Relaxed structures: Fm-3m AgCl(100) on P-62m SrP(10-10)

6 cells of AgCl(100) on 2 of SrP(10-10), with [011] along [1-210]; the film is strained by +3.5% and +3.3% in the plane and −3.0% along its normal. The learned potential PET-MAD placed the film on the substrate, for up to three pairs of terminations. DFT then relaxed up to 6 Å on each side of the interface, with the rest of the substrate held and the rest of the film rigid, and the same atoms of each slab alone.

The interface (48 Ag, 48 Cl, 48 P and 48 Sr atoms), relaxed in r2SCAN+rVV10:
192
Lattice="0 8.0547 0 -12.0537 0 0 0 0 60.48" pbc="T T F"
Sr -9.039 5.834 6.609
Sr -3.013 5.834 6.609
P -10.937 8.027 6.801
P -7.145 8.034 6.799
P -4.91 8.027 6.801
P -1.118 8.034 6.799
Sr -6.026 2.644 6.896
Sr 0.001 2.644 6.896
P -10.174 4.026 8.925
P -7.906 4.023 8.924
P -4.148 4.026 8.925
P -1.88 4.023 8.924
Sr -9.04 1.116 9.001
Sr -3.014 1.116 9.001
Sr -6.029 6.464 9.079
Sr -0.002 6.464 9.079
Sr -6.027 2.801 11.143
Sr 0 2.801 11.143
P -10.9 0 11.343
P -7.181 0 11.343
P -4.873 0 11.343
P -1.154 0 11.343
Sr -9.04 5.479 11.533
Sr -3.013 5.479 11.533
Sr -9.04 1.452 13.479
Sr -3.013 1.452 13.479
P -10.9 4.027 13.669
P -7.181 4.027 13.669
P -4.873 4.027 13.669
P -1.154 4.027 13.669
Sr -6.027 6.828 13.869
Sr 0 6.828 13.869
P -10.162 0 15.994
P -7.919 0 15.994
P -4.135 0 15.994
P -1.892 0 15.994
Sr -6.027 2.453 15.994
Sr 0 2.453 15.994
Sr -9.04 5.151 15.994
Sr -3.013 5.151 15.994
Sr -6.027 6.828 18.118
Sr 0 6.828 18.118
P -10.9 4.027 18.319
P -7.181 4.027 18.319
P -4.873 4.027 18.319
P -1.154 4.027 18.319
Sr -9.04 1.452 18.509
Sr -3.013 1.452 18.509
Sr -9.04 5.479 20.454
Sr -3.013 5.479 20.454
P -10.9 0 20.644
P -7.181 0 20.644
P -4.873 0 20.644
P -1.154 0 20.644
Sr -6.027 2.801 20.845
Sr 0 2.801 20.845
Sr -9.04 1.123 22.969
Sr -3.013 1.123 22.969
P -10.162 4.027 22.969
P -7.919 4.027 22.969
P -4.135 4.027 22.969
P -1.892 4.027 22.969
Sr -6.027 6.481 22.969
Sr 0 6.481 22.969
Sr -6.027 2.801 25.094
Sr 0 2.801 25.094
P -10.9 0 25.295
P -7.181 0 25.295
P -4.873 0 25.295
P -1.154 0 25.295
Sr -9.04 5.479 25.484
Sr -3.013 5.479 25.484
Sr -9.04 1.452 27.43
Sr -3.013 1.452 27.43
P -10.9 4.027 27.62
P -7.181 4.027 27.62
P -4.873 4.027 27.62
P -1.154 4.027 27.62
Sr -5.998 6.817 27.862
Sr -0.027 6.817 27.858
Sr -0.004 2.348 29.843
Sr -6.031 2.352 29.847
Sr -9.044 5.274 29.807
P -1.895 0.033 29.938
P -10.168 0.002 29.971
P -7.909 0.001 29.972
P -4.137 0.03 29.956
Sr -3.006 5.255 30.172
P -10.829 4.129 31.862
P -7.244 4.189 31.893
P -5.126 3.9 32.191
P -0.912 3.889 32.229
Sr -9.026 1.626 32.304
Sr -0.045 6.818 32.433
Sr -3.01 1.652 32.526
Sr -5.965 6.845 32.483
Cl -2.959 6.913 33
Ag -9.12 4.667 33.585
Cl -11.076 0.884 34.136
Cl -6.917 0.972 34.109
Ag -4.06 4.506 34.278
Ag -1.322 4.22 34.628
Cl -11.087 5.593 35.123
Cl -7.369 5.716 35.148
Cl -2.86 1.228 35.348
Ag -9.033 7.884 35.369
Ag -2.589 6.418 35.914
Ag -5.13 5.586 36.526
Ag -3.059 3.808 36.733
Cl -9.28 2.772 36.818
Ag -11.16 1.096 37.528
Ag -7.347 1.251 37.502
Ag -11.072 5.12 37.744
Cl -0.904 7.31 37.732
Cl -0.809 3.176 37.791
Cl -5.543 3.289 37.817
Cl -9.186 7.109 37.835
Cl -5.389 7.716 37.801
Ag -3.052 1.034 37.874
Ag -8.008 4.664 37.997
Cl -11.227 1.365 40.396
Cl -7.21 1.365 40.396
Cl -3.192 1.365 40.396
Ag -9.219 3.379 40.396
Ag -5.201 3.379 40.396
Ag -1.183 3.379 40.396
Cl -11.227 5.393 40.396
Cl -7.21 5.393 40.396
Cl -3.192 5.393 40.396
Ag -9.219 7.407 40.396
Ag -5.201 7.407 40.396
Ag -1.183 7.407 40.396
Ag -11.227 1.365 43.064
Ag -7.21 1.365 43.064
Ag -3.192 1.365 43.064
Cl -9.219 3.379 43.064
Cl -5.201 3.379 43.064
Cl -1.183 3.379 43.064
Ag -11.227 5.393 43.064
Ag -7.21 5.393 43.064
Ag -3.192 5.393 43.064
Cl -9.219 7.407 43.064
Cl -5.201 7.407 43.064
Cl -1.183 7.407 43.064
Cl -11.227 1.365 45.733
Cl -7.21 1.365 45.733
Cl -3.192 1.365 45.733
Ag -9.219 3.379 45.733
Ag -5.201 3.379 45.733
Ag -1.183 3.379 45.733
Cl -11.227 5.393 45.733
Cl -7.21 5.393 45.733
Cl -3.192 5.393 45.733
Ag -9.219 7.407 45.733
Ag -5.201 7.407 45.733
Ag -1.183 7.407 45.733
Ag -11.227 1.365 48.401
Ag -7.21 1.365 48.401
Ag -3.192 1.365 48.401
Cl -9.219 3.379 48.401
Cl -5.201 3.379 48.401
Cl -1.183 3.379 48.401
Ag -11.227 5.393 48.401
Ag -7.21 5.393 48.401
Ag -3.192 5.393 48.401
Cl -9.219 7.407 48.401
Cl -5.201 7.407 48.401
Cl -1.183 7.407 48.401
Cl -11.215 1.382 51.034
Cl -7.197 1.382 51.034
Cl -3.179 1.382 51.034
Cl -11.215 5.409 51.034
Cl -7.197 5.409 51.034
Cl -3.179 5.409 51.034
Ag -9.203 3.393 51.153
Ag -5.185 3.393 51.153
Ag -1.167 3.393 51.153
Ag -9.203 7.42 51.153
Ag -5.185 7.42 51.153
Ag -1.167 7.42 51.153
Ag -11.209 1.39 53.673
Ag -7.191 1.39 53.673
Ag -3.173 1.39 53.673
Ag -11.209 5.417 53.673
Ag -7.191 5.417 53.673
Ag -3.173 5.417 53.673
Cl -9.207 3.406 53.858
Cl -5.189 3.406 53.858
Cl -1.171 3.406 53.858
Cl -9.207 7.434 53.858
Cl -5.189 7.434 53.858
Cl -1.171 7.434 53.858

The strained slab of Fm-3m AgCl(100) alone (48 Ag and 48 Cl atoms), relaxed in r2SCAN+rVV10:
96
Lattice="0 8.0547 0 -12.0537 0 0 0 0 33.6" pbc="T T F"
Cl -8.027 1.619 7.335
Cl -4.005 1.635 7.329
Cl -12.026 1.653 7.344
Cl -10.535 5.649 7.328
Cl -6.524 5.657 7.347
Cl -2.516 5.684 7.342
Ag -10.065 0.072 7.814
Ag -6.037 0.088 7.833
Ag -2.011 0.114 7.84
Ag -8.502 4.101 7.819
Ag -4.482 4.114 7.826
Ag -0.488 4.136 7.828
Ag -11.383 1.477 10.083
Ag -7.38 1.482 10.083
Ag -3.369 1.488 10.087
Ag -11.184 5.507 10.082
Ag -7.177 5.507 10.083
Ag -3.151 5.508 10.087
Cl -9.561 3.383 10.205
Cl -5.549 3.376 10.204
Cl -1.532 3.375 10.203
Cl -9.005 7.409 10.204
Cl -4.98 7.407 10.206
Cl -0.957 7.402 10.204
Cl -11.291 1.394 12.84
Cl -7.273 1.394 12.84
Cl -3.255 1.394 12.84
Ag -9.282 3.408 12.84
Ag -5.264 3.408 12.84
Ag -1.246 3.408 12.84
Cl -11.291 5.422 12.84
Cl -7.273 5.422 12.84
Cl -3.255 5.422 12.84
Ag -9.282 7.435 12.84
Ag -5.264 7.435 12.84
Ag -1.246 7.435 12.84
Ag -11.291 1.394 15.509
Ag -7.273 1.394 15.509
Ag -3.255 1.394 15.509
Cl -9.282 3.408 15.509
Cl -5.264 3.408 15.509
Cl -1.246 3.408 15.509
Ag -11.291 5.422 15.509
Ag -7.273 5.422 15.509
Ag -3.255 5.422 15.509
Cl -9.282 7.435 15.509
Cl -5.264 7.435 15.509
Cl -1.246 7.435 15.509
Cl -11.291 1.394 18.177
Cl -7.273 1.394 18.177
Cl -3.255 1.394 18.177
Ag -9.282 3.408 18.177
Ag -5.264 3.408 18.177
Ag -1.246 3.408 18.177
Cl -11.291 5.422 18.177
Cl -7.273 5.422 18.177
Cl -3.255 5.422 18.177
Ag -9.282 7.435 18.177
Ag -5.264 7.435 18.177
Ag -1.246 7.435 18.177
Ag -11.291 1.394 20.846
Ag -7.273 1.394 20.846
Ag -3.255 1.394 20.846
Cl -9.282 3.408 20.846
Cl -5.264 3.408 20.846
Cl -1.246 3.408 20.846
Ag -11.291 5.422 20.846
Ag -7.273 5.422 20.846
Ag -3.255 5.422 20.846
Cl -9.282 7.435 20.846
Cl -5.264 7.435 20.846
Cl -1.246 7.435 20.846
Cl -11.278 1.411 23.479
Cl -7.26 1.411 23.479
Cl -3.242 1.411 23.479
Cl -11.278 5.438 23.479
Cl -7.26 5.438 23.479
Cl -3.242 5.438 23.479
Ag -9.266 3.421 23.598
Ag -5.248 3.421 23.598
Ag -1.23 3.421 23.598
Ag -9.266 7.449 23.598
Ag -5.248 7.449 23.598
Ag -1.23 7.449 23.598
Ag -11.273 1.418 26.117
Ag -7.255 1.418 26.117
Ag -3.237 1.418 26.117
Ag -11.273 5.446 26.117
Ag -7.255 5.446 26.117
Ag -3.237 5.446 26.117
Cl -9.27 3.435 26.302
Cl -5.252 3.435 26.302
Cl -1.234 3.435 26.302
Cl -9.27 7.462 26.302
Cl -5.252 7.462 26.302
Cl -1.234 7.462 26.302
